Relaxed structures: Pm-3m Ca3SnO(100) on Pna21 ZnSiN2(100)

4 cells of Ca3SnO(100) on 3 of ZnSiN2(100), with [001] along [001]; the film is strained by +4.4% and −2.6% in the plane and −0.3% along its normal. The learned potential PET-MAD placed the film on the substrate, for up to three pairs of terminations. DFT then relaxed up to 6 Å on each side of the interface, with the rest of the substrate held and the rest of the film rigid, and the same atoms of each slab alone.

The interface (60 Ca, 84 N, 20 O, 42 Si, 20 Sn and 42 Zn atoms), relaxed in r2SCAN+rVV10:
268
Lattice="5.0186 0 0 0 18.733 0 0 0 56" pbc="T T F"
N 0.488 5.348 6.678
N 0.488 11.592 6.678
N 0.488 17.837 6.678
Zn 2.351 5.465 6.914
Zn 2.351 11.71 6.914
Zn 2.351 17.954 6.914
N 0.771 2.506 6.988
N 0.771 8.75 6.988
N 0.771 14.994 6.988
Si 2.385 2.41 7.237
Si 2.385 8.655 7.237
Si 2.385 14.899 7.237
Zn 5.017 0.754 7.506
N 3.296 3.793 7.456
Si 0.037 3.984 7.531
Zn 5.017 6.998 7.506
N 3.296 10.037 7.456
Si 0.037 10.228 7.531
Zn 5.017 13.242 7.506
N 3.296 16.281 7.456
Si 0.037 16.472 7.531
N 3.017 0.945 7.798
N 3.017 7.189 7.798
N 3.017 13.434 7.798
N 0.461 4.049 9.282
N 0.461 10.294 9.282
N 0.461 16.538 9.282
Si 2.495 0.766 9.499
Zn 2.489 3.928 9.482
Si 2.495 7.011 9.499
Zn 2.489 10.172 9.482
Si 2.495 13.255 9.499
Zn 2.489 16.417 9.482
N 0.776 0.621 9.563
N 0.776 6.866 9.563
N 0.776 13.11 9.563
N 3.289 5.623 10.136
N 3.289 11.867 10.136
N 3.289 18.112 10.136
Si 0.016 5.458 10.209
Si 0.016 11.702 10.209
Si 0.016 17.947 10.209
Zn 0.011 2.342 10.261
Zn 0.011 8.586 10.261
Zn 0.011 14.831 10.261
N 2.993 2.179 10.396
N 2.993 8.423 10.396
N 2.993 14.667 10.396
N 0.476 5.296 11.891
N 0.476 11.54 11.891
N 0.476 17.785 11.891
Zn 2.51 5.467 12.018
Zn 2.51 11.712 12.018
Zn 2.51 17.956 12.018
Si 2.506 2.341 12.075
Si 2.506 8.585 12.075
Si 2.506 14.83 12.075
N 0.771 2.505 12.163
N 0.771 8.749 12.163
N 0.771 14.994 12.163
N 3.28 3.739 12.746
N 3.28 9.984 12.746
N 3.28 16.228 12.746
Si 5.015 3.903 12.834
Si 5.015 10.148 12.834
Si 5.015 16.392 12.834
Zn 0 0.777 12.891
Zn 0 7.021 12.891
Zn 0 13.266 12.891
N 2.985 0.948 13.018
N 2.985 7.193 13.018
N 2.985 13.437 13.018
N 0.476 4.071 14.505
N 0.476 10.315 14.505
N 0.476 16.559 14.505
Zn 2.51 3.899 14.632
Zn 2.51 10.143 14.632
Zn 2.51 16.388 14.632
Si 2.506 0.781 14.689
Si 2.506 7.025 14.689
Si 2.506 13.27 14.689
N 0.771 0.617 14.778
N 0.771 6.862 14.778
N 0.771 13.106 14.778
Si 5.015 5.463 15.449
N 3.28 5.627 15.36
Si 5.015 11.707 15.449
N 3.28 11.871 15.36
Si 5.015 17.952 15.449
N 3.28 18.116 15.36
Zn 0 2.345 15.505
Zn 0 8.589 15.505
Zn 0 14.834 15.505
N 2.985 2.174 15.632
N 2.985 8.418 15.632
N 2.985 14.662 15.632
N 0.476 5.296 17.12
N 0.476 11.54 17.12
N 0.476 17.785 17.12
Zn 2.51 5.467 17.247
Zn 2.51 11.712 17.247
Zn 2.51 17.956 17.247
Si 2.506 2.341 17.303
Si 2.506 8.585 17.303
Si 2.506 14.83 17.303
N 0.771 2.505 17.392
N 0.771 8.749 17.392
N 0.771 14.994 17.392
N 3.28 3.739 17.975
N 3.28 9.984 17.975
N 3.28 16.228 17.975
Zn 0 0.777 18.12
Si 5.015 3.903 18.063
Zn 0 7.021 18.12
Si 5.015 10.148 18.063
Zn 0 13.266 18.12
Si 5.015 16.392 18.063
N 2.985 0.948 18.247
N 2.985 7.193 18.247
N 2.985 13.437 18.247
N 0.481 4.059 19.741
N 0.474 10.307 19.747
N 0.479 16.547 19.73
Zn 2.508 3.884 19.835
Si 2.506 0.772 19.929
Si 2.507 7.036 19.926
Zn 2.508 10.139 19.866
Si 2.512 13.292 19.905
Zn 2.511 16.409 19.881
N 0.763 0.626 20.007
N 0.766 6.856 20.029
N 0.777 13.119 20.008
N 3.287 5.62 20.547
N 3.286 11.866 20.547
N 3.276 18.121 20.595
Si 5.012 5.434 20.679
Zn 4.985 8.568 20.66
Si 5.016 11.741 20.658
Si 5.004 17.934 20.667
N 2.978 2.213 20.839
Zn 0.005 2.332 20.754
N 2.997 14.673 20.822
Zn 0.017 14.862 20.836
N 2.953 8.429 20.909
N 0.487 11.522 22.348
N 0.472 17.772 22.324
N 0.462 5.259 22.37
Zn 2.497 5.404 22.367
Zn 2.515 11.797 22.392
Si 2.538 2.325 22.531
Si 2.555 14.788 22.515
N 0.768 2.469 22.72
Si 2.498 8.499 22.654
N 0.74 8.685 22.733
N 0.805 14.992 22.712
Zn 2.47 17.91 22.652
Si 4.867 10.094 22.955
Zn 4.813 0.703 23.108
Zn 4.834 6.979 23.169
N 3.228 9.999 23.237
N 3.279 16.182 23.227
N 3.257 3.749 23.294
N 2.953 0.949 23.45
Si 4.991 3.877 23.376
Si 4.995 16.454 23.443
N 2.927 7.062 23.474
N 2.993 13.392 23.456
Zn 4.959 13.389 23.629
O 0.534 4.102 24.922
Ca 2.47 5.443 25.135
Ca 1.786 1.923 25.186
Ca 2.462 11.844 25.196
Ca 1.984 15.179 25.175
O 0.697 13.159 25.423
Ca 0.183 13.198 27.584
Ca 0.121 3.957 27.687
Ca 0.16 17.765 27.674
Ca 0.19 8.546 27.842
Sn 2.789 1.529 27.999
Sn 2.701 6.255 28.067
Sn 2.722 10.767 28.073
Sn 2.737 15.543 28.124
Ca 0.205 1.501 30.207
Ca 2.695 3.843 30.312
O 0.193 3.856 30.292
Ca 0.19 6.186 30.303
O 0.197 8.524 30.325
Ca 0.197 10.889 30.284
Ca 2.703 13.203 30.317
Ca 0.199 15.529 30.276
O 0.206 17.898 30.294
Ca 2.706 17.893 30.305
Ca 2.702 8.533 30.368
O 0.194 13.195 30.378
Sn 2.7 1.503 32.706
Ca 0.191 3.844 32.706
Sn 2.7 6.186 32.706
Ca 0.191 8.528 32.706
Sn 2.7 10.869 32.706
Ca 0.191 13.211 32.706
Sn 2.7 15.553 32.706
Ca 0.191 17.894 32.706
Ca 0.191 1.503 35.104
O 0.191 3.844 35.104
Ca 2.7 3.844 35.104
Ca 0.191 6.186 35.104
O 0.191 8.528 35.104
Ca 2.7 8.528 35.104
Ca 0.191 10.869 35.104
O 0.191 13.211 35.104
Ca 2.7 13.211 35.104
Ca 0.191 15.553 35.104
O 0.191 17.894 35.104
Ca 2.7 17.894 35.104
Sn 2.7 1.503 37.502
Ca 0.191 3.844 37.502
Sn 2.7 6.186 37.502
Ca 0.191 8.528 37.502
Sn 2.7 10.869 37.502
Ca 0.191 13.211 37.502
Sn 2.7 15.553 37.502
Ca 0.191 17.894 37.502
Ca 0.191 1.503 39.9
O 0.191 3.844 39.9
Ca 2.7 3.844 39.9
Ca 0.191 6.186 39.9
O 0.191 8.528 39.9
Ca 2.7 8.528 39.9
Ca 0.191 10.869 39.9
O 0.191 13.211 39.9
Ca 2.7 13.211 39.9
Ca 0.191 15.553 39.9
O 0.191 17.894 39.9
Ca 2.7 17.894 39.9
Sn 2.7 1.503 42.298
Ca 0.191 3.844 42.298
Sn 2.7 6.186 42.298
Ca 0.191 8.528 42.298
Sn 2.7 10.869 42.298
Ca 0.191 13.211 42.298
Sn 2.7 15.553 42.298
Ca 0.191 17.894 42.298
Ca 0.191 6.189 44.565
O 0.187 8.544 44.649
Ca 0.191 15.556 44.565
O 0.187 17.91 44.649
O 0.188 3.83 44.718
Ca 2.7 3.821 44.692
Ca 2.701 8.55 44.667
O 0.188 13.196 44.718
Ca 2.7 13.188 44.692
Ca 2.701 17.917 44.667
Ca 0.191 1.496 44.81
Ca 0.191 10.863 44.81
Sn 2.695 6.158 46.876
Sn 2.695 15.524 46.876
Ca 0.188 4.122 47.095
Ca 0.186 8.218 47.082
Ca 0.188 13.489 47.095
Ca 0.186 17.585 47.082
Sn 2.696 1.522 47.266
Sn 2.696 10.888 47.266
Ca 0.186 1.314 49.313
Ca 2.685 8.13 49.288
O 0.192 8.589 49.321
Ca 0.186 10.68 49.313
Ca 2.685 17.497 49.288
O 0.192 17.955 49.321

The strained slab of Pm-3m Ca3SnO(100) alone (60 Ca, 20 O and 20 Sn atoms), relaxed in r2SCAN+rVV10:
100
Lattice="5.0186 0 0 0 18.733 0 0 0 38.4" pbc="T T F"
Ca 2.543 3.458 7.432
O 0.313 3.936 7.389
Ca 2.543 12.826 7.432
O 0.311 13.303 7.389
Ca 0.173 6.019 7.454
Ca 0.171 15.385 7.455
Sn 2.686 6.236 9.465
Sn 2.684 15.602 9.464
Ca 0.114 3.552 9.613
Ca 0.138 8.822 9.613
Ca 0.115 12.917 9.613
Ca 0.138 18.189 9.613
Sn 2.643 1.485 9.832
Sn 2.643 10.851 9.832
Ca 0.146 6.201 11.876
Ca 0.146 15.568 11.875
O 0.142 3.875 12.042
Ca 2.648 3.874 12.021
O 0.146 8.537 11.998
Ca 2.653 8.534 12.011
O 0.142 13.241 12.042
Ca 2.648 13.24 12.021
O 0.146 17.904 11.998
Ca 2.653 17.901 12.011
Ca 0.144 1.522 12.124
Ca 0.144 10.888 12.124
Sn 2.654 1.522 14.403
Ca 0.144 3.864 14.403
Sn 2.654 6.205 14.403
Ca 0.144 8.547 14.403
Sn 2.654 10.889 14.403
Ca 0.144 13.23 14.403
Sn 2.654 15.572 14.403
Ca 0.144 17.913 14.403
Ca 0.144 1.522 16.801
O 0.144 3.864 16.801
Ca 2.654 3.864 16.801
Ca 0.144 6.205 16.801
O 0.144 8.547 16.801
Ca 2.654 8.547 16.801
Ca 0.144 10.889 16.801
O 0.144 13.23 16.801
Ca 2.654 13.23 16.801
Ca 0.144 15.572 16.801
O 0.144 17.913 16.801
Ca 2.654 17.913 16.801
Sn 2.654 1.522 19.199
Ca 0.144 3.864 19.199
Sn 2.654 6.205 19.199
Ca 0.144 8.547 19.199
Sn 2.654 10.889 19.199
Ca 0.144 13.23 19.199
Sn 2.654 15.572 19.199
Ca 0.144 17.913 19.199
Ca 0.144 1.522 21.597
O 0.144 3.864 21.597
Ca 2.654 3.864 21.597
Ca 0.144 6.205 21.597
O 0.144 8.547 21.597
Ca 2.654 8.547 21.597
Ca 0.144 10.889 21.597
O 0.144 13.23 21.597
Ca 2.654 13.23 21.597
Ca 0.144 15.572 21.597
O 0.144 17.913 21.597
Ca 2.654 17.913 21.597
Sn 2.654 1.522 23.995
Ca 0.144 3.864 23.995
Sn 2.654 6.205 23.995
Ca 0.144 8.547 23.995
Sn 2.654 10.889 23.995
Ca 0.144 13.23 23.995
Sn 2.654 15.572 23.995
Ca 0.144 17.913 23.995
Ca 0.144 6.209 26.262
O 0.14 8.563 26.346
Ca 0.144 15.575 26.262
O 0.14 17.929 26.346
O 0.141 3.849 26.415
Ca 2.653 3.841 26.389
Ca 2.654 8.569 26.364
O 0.141 13.216 26.415
Ca 2.653 13.207 26.389
Ca 2.654 17.936 26.364
Ca 0.144 1.516 26.507
Ca 0.144 10.882 26.507
Sn 2.648 6.177 28.573
Sn 2.648 15.543 28.573
Ca 0.141 4.142 28.792
Ca 0.14 8.238 28.779
Ca 0.141 13.508 28.792
Ca 0.14 17.604 28.779
Sn 2.649 1.541 28.963
Sn 2.649 10.908 28.963
Ca 0.139 1.333 31.009
Ca 2.638 8.149 30.985
O 0.145 8.608 31.017
Ca 0.139 10.7 31.009
Ca 2.638 17.516 30.985
O 0.145 17.974 31.017
